Relaxed structures from a DFT study of C2H4 adsorbed on Ir(111) precovered with 3.9 CH3C per nm²

They can include metastable forms and reference structures, such as a clean host or a free molecule. Learned potentials proposed many of the starting structures, and made any amorphous part.

A slab (C10H16Ir96), relaxed in rev-vdW-DF2 with the first 64 atoms held:
122
Lattice="10.9144 0 0 -5.4572 9.4522 0 0 0 27.5" pbc="T T F"
Ir 1.364 0.788 6
Ir 4.093 0.788 6
Ir 6.822 0.788 6
Ir 9.55 0.788 6
Ir 0 3.151 6
Ir 2.729 3.151 6
Ir 5.457 3.151 6
Ir 8.186 3.151 6
Ir -1.364 5.514 6
Ir 1.364 5.514 6
Ir 4.093 5.514 6
Ir 6.822 5.514 6
Ir -2.729 7.877 6
Ir 0 7.877 6
Ir 2.729 7.877 6
Ir 5.457 7.877 6
Ir 0 0 8.228
Ir 2.729 0 8.228
Ir 5.457 0 8.228
Ir 8.186 0 8.228
Ir -1.364 2.363 8.228
Ir 1.364 2.363 8.228
Ir 4.093 2.363 8.228
Ir 6.822 2.363 8.228
Ir -2.729 4.726 8.228
Ir 0 4.726 8.228
Ir 2.729 4.726 8.228
Ir 5.457 4.726 8.228
Ir -4.093 7.089 8.228
Ir -1.364 7.089 8.228
Ir 1.364 7.089 8.228
Ir 4.093 7.089 8.228
Ir 0 1.575 10.456
Ir 2.729 1.575 10.456
Ir 5.457 1.575 10.456
Ir 8.186 1.575 10.456
Ir -1.364 3.938 10.456
Ir 1.364 3.938 10.456
Ir 4.093 3.938 10.456
Ir 6.822 3.938 10.456
Ir -2.729 6.301 10.456
Ir 0 6.301 10.456
Ir 2.729 6.301 10.456
Ir 5.457 6.301 10.456
Ir -4.093 8.665 10.456
Ir -1.364 8.665 10.456
Ir 1.364 8.665 10.456
Ir 4.093 8.665 10.456
Ir 1.364 0.788 12.684
Ir 4.093 0.788 12.684
Ir 6.822 0.788 12.684
Ir 9.55 0.788 12.684
Ir 0 3.151 12.684
Ir 2.729 3.151 12.684
Ir 5.457 3.151 12.684
Ir 8.186 3.151 12.684
Ir -1.364 5.514 12.684
Ir 1.364 5.514 12.684
Ir 4.093 5.514 12.684
Ir 6.822 5.514 12.684
Ir -2.729 7.877 12.684
Ir 0 7.877 12.684
Ir 2.729 7.877 12.684
Ir 5.457 7.877 12.684
Ir -0.003 0.007 14.879
Ir 5.465 0.002 14.909
Ir -1.365 2.365 14.88
Ir 1.358 2.352 14.895
Ir 4.098 2.352 14.887
Ir 6.827 2.365 14.924
Ir 0.016 4.718 14.919
Ir 2.732 4.729 14.891
Ir 5.462 4.726 14.908
Ir 8.173 4.708 14.899
Ir -4.084 7.079 14.918
Ir -1.362 7.094 14.882
Ir 1.369 7.088 14.876
Ir 4.097 7.092 14.891
Ir -2.721 9.446 14.874
Ir 2.737 9.447 14.931
Ir 0.002 1.572 17.141
Ir 1.418 3.913 17.066
Ir 4.081 3.904 17.065
Ir -2.66 6.264 17.056
Ir 4.176 8.623 17.07
Ir 2.738 1.607 17.162
Ir 5.504 1.584 17.176
Ir -1.354 3.965 17.162
Ir 6.789 4.008 17.18
Ir -0.01 6.296 17.158
Ir 2.775 6.279 17.151
Ir 5.465 6.31 17.195
Ir -1.382 8.646 17.153
Ir -4.122 8.662 17.159
Ir 8.19 1.558 17.266
Ir 1.377 8.671 17.253
C 2.721 0.002 18.406
C 1.399 6.992 18.438
C 6.783 0.812 18.541
C -1.284 2.407 18.451
C 6.499 4.518 19.243
C 5.775 5.83 19.258
H 5.908 3.694 19.666
H 7.503 4.56 19.689
H 4.772 5.781 19.703
H 6.352 6.659 19.69
C -1.132 2.443 19.934
C 1.415 6.845 19.922
C -2.765 9.451 19.899
C 6.708 0.83 20.026
H -0.199 2.964 20.205
H 1.427 5.777 20.194
H 1.763 0.465 20.265
H 3.545 0.57 20.302
H 9.824 1.419 20.342
H -2.713 8.418 20.285
H 5.806 0.302 20.374
H 6.671 1.864 20.407
H 8.939 2.971 20.408
H 0.521 7.307 20.373
H 2.313 7.322 20.351
H 7.587 0.333 20.469

A slab (C10H16Ir96), relaxed in rev-vdW-DF2 with the first 64 atoms held:
122
Lattice="10.9144 0 0 -5.4572 9.4522 0 0 0 27.5" pbc="T T F"
Ir 1.364 0.788 6
Ir 4.093 0.788 6
Ir 6.822 0.788 6
Ir 9.55 0.788 6
Ir 0 3.151 6
Ir 2.729 3.151 6
Ir 5.457 3.151 6
Ir 8.186 3.151 6
Ir -1.364 5.514 6
Ir 1.364 5.514 6
Ir 4.093 5.514 6
Ir 6.822 5.514 6
Ir -2.729 7.877 6
Ir 0 7.877 6
Ir 2.729 7.877 6
Ir 5.457 7.877 6
Ir 0 0 8.228
Ir 2.729 0 8.228
Ir 5.457 0 8.228
Ir 8.186 0 8.228
Ir -1.364 2.363 8.228
Ir 1.364 2.363 8.228
Ir 4.093 2.363 8.228
Ir 6.822 2.363 8.228
Ir -2.729 4.726 8.228
Ir 0 4.726 8.228
Ir 2.729 4.726 8.228
Ir 5.457 4.726 8.228
Ir -4.093 7.089 8.228
Ir -1.364 7.089 8.228
Ir 1.364 7.089 8.228
Ir 4.093 7.089 8.228
Ir 0 1.575 10.456
Ir 2.729 1.575 10.456
Ir 5.457 1.575 10.456
Ir 8.186 1.575 10.456
Ir -1.364 3.938 10.456
Ir 1.364 3.938 10.456
Ir 4.093 3.938 10.456
Ir 6.822 3.938 10.456
Ir -2.729 6.301 10.456
Ir 0 6.301 10.456
Ir 2.729 6.301 10.456
Ir 5.457 6.301 10.456
Ir -4.093 8.665 10.456
Ir -1.364 8.665 10.456
Ir 1.364 8.665 10.456
Ir 4.093 8.665 10.456
Ir 1.364 0.788 12.684
Ir 4.093 0.788 12.684
Ir 6.822 0.788 12.684
Ir 9.55 0.788 12.684
Ir 0 3.151 12.684
Ir 2.729 3.151 12.684
Ir 5.457 3.151 12.684
Ir 8.186 3.151 12.684
Ir -1.364 5.514 12.684
Ir 1.364 5.514 12.684
Ir 4.093 5.514 12.684
Ir 6.822 5.514 12.684
Ir -2.729 7.877 12.684
Ir 0 7.877 12.684
Ir 2.729 7.877 12.684
Ir 5.457 7.877 12.684
Ir 0.003 0.006 14.882
Ir -1.36 2.366 14.88
Ir 1.363 2.362 14.909
Ir 4.099 2.357 14.916
Ir 6.828 2.38 14.898
Ir 0.012 4.722 14.892
Ir 2.728 4.723 14.898
Ir 5.466 4.733 14.893
Ir 8.176 4.713 14.904
Ir -4.087 7.081 14.93
Ir -1.362 7.092 14.894
Ir 1.37 7.084 14.88
Ir 4.101 7.081 14.9
Ir -2.725 9.446 14.872
Ir 2.749 9.437 14.917
Ir -0.001 9.451 14.882
Ir -0.021 1.548 17.147
Ir 5.535 1.555 17.073
Ir -2.675 6.267 17.06
Ir 4.157 8.629 17.066
Ir -1.356 8.667 17.147
Ir 8.151 1.55 17.162
Ir 1.395 3.908 17.176
Ir 4.084 3.907 17.153
Ir -1.349 3.971 17.158
Ir 6.779 3.962 17.17
Ir -0.023 6.278 17.157
Ir 2.768 6.306 17.16
Ir 5.457 6.287 17.19
Ir -4.107 8.665 17.164
Ir 1.36 8.7 17.163
Ir 2.738 1.574 17.262
C 9.539 2.359 18.398
C 1.38 7.086 18.392
C 2.744 3.202 18.502
C -2.716 9.362 18.46
C 6.54 4.497 19.239
C 5.782 5.789 19.253
H 7.558 4.586 19.642
H 6.007 3.654 19.703
H 4.783 5.721 19.705
H 6.34 6.631 19.685
C 9.556 2.324 19.89
C 1.366 7.104 19.885
C -2.705 9.236 19.945
C 2.789 3.3 19.987
H 9.633 1.283 20.245
H -2.692 8.173 20.237
H 8.634 2.763 20.304
H -0.498 2.897 20.276
H 2.816 4.356 20.303
H 1.28 6.079 20.282
H 2.294 7.559 20.273
H 0.508 7.69 20.254
H 1.856 0.255 20.383
H 3.649 0.269 20.369
H 1.902 2.826 20.441
H 3.688 2.8 20.385

A slab (C10H16Ir96), relaxed in rev-vdW-DF2 with the first 64 atoms held:
122
Lattice="10.9144 0 0 -5.4572 9.4522 0 0 0 27.5" pbc="T T F"
Ir 1.364 0.788 6
Ir 4.093 0.788 6
Ir 6.822 0.788 6
Ir 9.55 0.788 6
Ir 0 3.151 6
Ir 2.729 3.151 6
Ir 5.457 3.151 6
Ir 8.186 3.151 6
Ir -1.364 5.514 6
Ir 1.364 5.514 6
Ir 4.093 5.514 6
Ir 6.822 5.514 6
Ir -2.729 7.877 6
Ir 0 7.877 6
Ir 2.729 7.877 6
Ir 5.457 7.877 6
Ir 0 0 8.228
Ir 2.729 0 8.228
Ir 5.457 0 8.228
Ir 8.186 0 8.228
Ir -1.364 2.363 8.228
Ir 1.364 2.363 8.228
Ir 4.093 2.363 8.228
Ir 6.822 2.363 8.228
Ir -2.729 4.726 8.228
Ir 0 4.726 8.228
Ir 2.729 4.726 8.228
Ir 5.457 4.726 8.228
Ir -4.093 7.089 8.228
Ir -1.364 7.089 8.228
Ir 1.364 7.089 8.228
Ir 4.093 7.089 8.228
Ir 0 1.575 10.456
Ir 2.729 1.575 10.456
Ir 5.457 1.575 10.456
Ir 8.186 1.575 10.456
Ir -1.364 3.938 10.456
Ir 1.364 3.938 10.456
Ir 4.093 3.938 10.456
Ir 6.822 3.938 10.456
Ir -2.729 6.301 10.456
Ir 0 6.301 10.456
Ir 2.729 6.301 10.456
Ir 5.457 6.301 10.456
Ir -4.093 8.665 10.456
Ir -1.364 8.665 10.456
Ir 1.364 8.665 10.456
Ir 4.093 8.665 10.456
Ir 1.364 0.788 12.684
Ir 4.093 0.788 12.684
Ir 6.822 0.788 12.684
Ir 9.55 0.788 12.684
Ir 0 3.151 12.684
Ir 2.729 3.151 12.684
Ir 5.457 3.151 12.684
Ir 8.186 3.151 12.684
Ir -1.364 5.514 12.684
Ir 1.364 5.514 12.684
Ir 4.093 5.514 12.684
Ir 6.822 5.514 12.684
Ir -2.729 7.877 12.684
Ir 0 7.877 12.684
Ir 2.729 7.877 12.684
Ir 5.457 7.877 12.684
Ir 0.001 0.011 14.881
Ir 5.463 0.011 14.898
Ir 8.191 0.003 14.916
Ir -1.357 2.364 14.876
Ir 1.364 2.361 14.92
Ir 4.091 2.357 14.896
Ir 6.826 2.373 14.924
Ir -0.004 4.719 14.886
Ir 2.736 4.713 14.903
Ir 5.468 4.73 14.895
Ir 8.173 4.705 14.907
Ir -4.084 7.084 14.92
Ir -1.364 7.089 14.894
Ir 1.372 7.079 14.872
Ir 4.105 7.079 14.903
Ir -2.723 9.449 14.876
Ir -0.028 1.559 17.142
Ir 4.099 3.888 17.136
Ir -2.666 6.27 17.055
Ir 0.029 6.305 17.069
Ir 2.722 6.356 17.069
Ir 4.161 8.604 17.076
Ir 2.741 1.585 17.245
Ir 5.531 1.573 17.168
Ir -1.34 3.967 17.157
Ir 1.402 3.97 17.189
Ir 6.785 4.004 17.169
Ir 5.462 6.299 17.18
Ir -1.348 8.631 17.168
Ir 1.386 8.648 17.183
Ir -4.107 8.671 17.152
Ir 8.191 1.561 17.263
C -2.719 9.373 18.446
C 6.797 0.732 18.503
C -1.299 2.409 18.455
C 2.748 3.216 18.493
C 6.535 4.525 19.239
C 5.766 5.811 19.247
H 5.995 3.68 19.692
H 7.547 4.615 19.659
H 4.761 5.731 19.683
H 6.308 6.659 19.687
C -1.188 2.452 19.941
C -2.751 9.263 19.933
C 6.722 0.644 19.988
C 2.795 3.324 19.978
H -0.31 3.047 20.24
H -2.694 8.205 20.241
H 5.837 0.062 20.29
H 1.772 0.241 20.333
H 2.745 4.381 20.288
H 7.614 0.135 20.389
H 3.556 0.348 20.384
H 9.833 1.433 20.351
H 6.659 1.646 20.445
H 1.949 2.79 20.439
H 3.73 2.889 20.373
H 8.832 2.914 20.389

A slab (C10H16Ir96), relaxed in rev-vdW-DF2 with the first 64 atoms held:
122
Lattice="10.9144 0 0 -5.4572 9.4522 0 0 0 27.5" pbc="T T F"
Ir 1.364 0.788 6
Ir 4.093 0.788 6
Ir 6.822 0.788 6
Ir 9.55 0.788 6
Ir 0 3.151 6
Ir 2.729 3.151 6
Ir 5.457 3.151 6
Ir 8.186 3.151 6
Ir -1.364 5.514 6
Ir 1.364 5.514 6
Ir 4.093 5.514 6
Ir 6.822 5.514 6
Ir -2.729 7.877 6
Ir 0 7.877 6
Ir 2.729 7.877 6
Ir 5.457 7.877 6
Ir 0 0 8.228
Ir 2.729 0 8.228
Ir 5.457 0 8.228
Ir 8.186 0 8.228
Ir -1.364 2.363 8.228
Ir 1.364 2.363 8.228
Ir 4.093 2.363 8.228
Ir 6.822 2.363 8.228
Ir -2.729 4.726 8.228
Ir 0 4.726 8.228
Ir 2.729 4.726 8.228
Ir 5.457 4.726 8.228
Ir -4.093 7.089 8.228
Ir -1.364 7.089 8.228
Ir 1.364 7.089 8.228
Ir 4.093 7.089 8.228
Ir 0 1.575 10.456
Ir 2.729 1.575 10.456
Ir 5.457 1.575 10.456
Ir 8.186 1.575 10.456
Ir -1.364 3.938 10.456
Ir 1.364 3.938 10.456
Ir 4.093 3.938 10.456
Ir 6.822 3.938 10.456
Ir -2.729 6.301 10.456
Ir 0 6.301 10.456
Ir 2.729 6.301 10.456
Ir 5.457 6.301 10.456
Ir -4.093 8.665 10.456
Ir -1.364 8.665 10.456
Ir 1.364 8.665 10.456
Ir 4.093 8.665 10.456
Ir 1.364 0.788 12.684
Ir 4.093 0.788 12.684
Ir 6.822 0.788 12.684
Ir 9.55 0.788 12.684
Ir 0 3.151 12.684
Ir 2.729 3.151 12.684
Ir 5.457 3.151 12.684
Ir 8.186 3.151 12.684
Ir -1.364 5.514 12.684
Ir 1.364 5.514 12.684
Ir 4.093 5.514 12.684
Ir 6.822 5.514 12.684
Ir -2.729 7.877 12.684
Ir 0 7.877 12.684
Ir 2.729 7.877 12.684
Ir 5.457 7.877 12.684
Ir -0.001 0.003 14.887
Ir 2.731 0.007 14.9
Ir 5.458 0.005 14.885
Ir 1.375 2.36 14.909
Ir 4.095 2.364 14.901
Ir 6.834 2.36 14.895
Ir 9.545 2.362 14.89
Ir 0.002 4.729 14.892
Ir 2.731 4.721 14.894
Ir 5.461 4.724 14.893
Ir 8.186 4.719 14.922
Ir -1.344 7.086 14.882
Ir 1.374 7.083 14.917
Ir 4.098 7.079 14.924
Ir 6.814 7.088 14.877
Ir 2.732 9.444 14.91
Ir 8.194 1.596 17.044
Ir 2.738 1.571 17.058
Ir -0.062 6.265 17.06
Ir 5.542 6.258 17.066
Ir -2.72 6.354 17.065
Ir 0.002 1.594 17.159
Ir 5.47 1.591 17.157
Ir -1.353 3.915 17.195
Ir 1.333 3.922 17.162
Ir 4.146 3.917 17.17
Ir 6.832 3.912 17.2
Ir -4.06 8.637 17.161
Ir -1.374 8.641 17.16
Ir 2.743 6.302 17.259
Ir 1.385 8.64 17.269
Ir 4.092 8.639 17.263
C 0.088 0.037 18.443
C 2.739 4.62 18.437
C 5.393 0.037 18.453
C 2.741 7.859 18.581
C -1.962 3.903 19.255
C 7.451 3.913 19.256
H -1.52 3.002 19.704
H 6.996 3.023 19.713
H -1.512 4.809 19.686
H 7.018 4.83 19.682
C 0.23 0.118 19.926
C 5.255 0.119 19.936
C 2.735 4.455 19.921
C 2.743 7.858 20.067
H 1.157 0.654 20.187
H 4.33 0.658 20.199
H 2.729 3.383 20.179
H 6.108 0.66 20.381
H 10.295 0.662 20.374
H 1.839 4.921 20.364
H 3.633 4.913 20.369
H -0.252 8.564 20.381
H 5.734 8.563 20.372
H 1.85 7.342 20.458
H 3.636 7.341 20.456
H 2.744 8.888 20.459
